Relaxed point defects in Hg2ZnTe3 (Cc)

Each is one defect in a periodic cell, named by the atoms that it adds and removes. Nearby atoms may have rearranged, and its site needn't be the most stable one. Unless it was free, the lattice is the bulk crystal's, which may come from another functional.

One interstitial S atom (Hg24STe36Zn12), relaxed in r2SCAN+rVV10 with the lattice free:
73
Lattice="-9.0845 -6.7273 -7.3007 18.1964 -0.0675 14.6297 -5.291 -0.0203 14.8222" pbc="T T T"
Zn -6.53 -5.645 -3.656
Te -6.571 -5.754 -0.99
Te -2.65 -3.31 -0.612
Hg -3.973 -5.733 0.077
Te -0.152 -3.488 2.817
Te -3.802 -5.711 2.88
Hg -5.146 -3.362 3.612
Zn -1.288 -5.711 3.675
Hg 2.46 -3.119 3.719
Hg -1.382 -1.11 3.74
Zn -9.041 -5.609 3.762
Te -1.318 -5.802 6.329
Te 6.653 -1.13 6.343
Te -9.211 -5.726 6.42
Te 6.455 -5.703 6.449
Te -5.225 -3.341 6.44
Te 2.531 -3.226 6.522
Te -1.228 -1.148 6.551
Hg 1.326 -5.657 7.326
Hg -6.591 -5.602 7.424
Hg -2.577 -3.497 7.357
Hg 5.236 -3.313 7.355
Zn 1.268 -1.095 7.4
Te 9.052 -1.052 9.915
Te 1.38 -5.67 10.15
Te 9.193 -5.688 10.107
Te 5.14 -3.466 10.142
Te 1.241 -1.012 10.059
Te -2.617 -3.685 10.18
Te -6.408 -5.771 10.257
Zn 3.894 -5.64 10.871
Hg 11.707 -1.193 10.889
Hg 7.837 -3.372 10.981
Hg -3.577 -1.245 11.044
Zn -3.913 -5.786 11.131
Hg 0.066 -3.368 11.081
Hg 3.827 -1.199 11.198
Hg -7.702 -3.69 11.5
Te 3.943 -5.672 13.494
Te 11.84 -1.19 13.744
Te -3.902 -5.813 13.783
Te 7.778 -3.252 13.801
Te -3.91 -1.169 13.84
Te -0.12 -3.255 13.898
Te 3.957 -1.203 13.989
Zn 14.31 -1.126 14.644
Hg 6.504 -5.596 14.691
Hg 10.459 -3.46 14.685
Zn -1.418 -1.098 14.731
Zn 6.498 -1.134 14.71
Hg 2.552 -3.57 14.759
Hg -5.158 -3.526 14.823
Hg -1.228 -5.68 14.867
Te 14.221 -1.055 17.287
Te 6.443 -1.122 17.381
Te -1.425 -0.992 17.397
Te 6.685 -5.613 17.516
Te 10.346 -3.522 17.497
Te 2.473 -3.789 17.584
Te -1.479 -5.484 17.67
Hg 1.235 -1.406 18.322
Hg 5.151 -3.424 18.456
Hg 9.046 -1.189 18.511
Zn 0.938 -5.679 18.684
Te 5.171 -3.264 21.269
Te 9.353 -1.183 21.285
Zn 12.022 -1.119 21.848
Hg 3.884 -5.619 22.089
Zn 3.833 -1.136 22.086
Hg 7.883 -3.434 22.214
S 12.641 -0.591 24.024
Te 10.49 -1.26 24.845
Te 7.699 -3.618 25.013
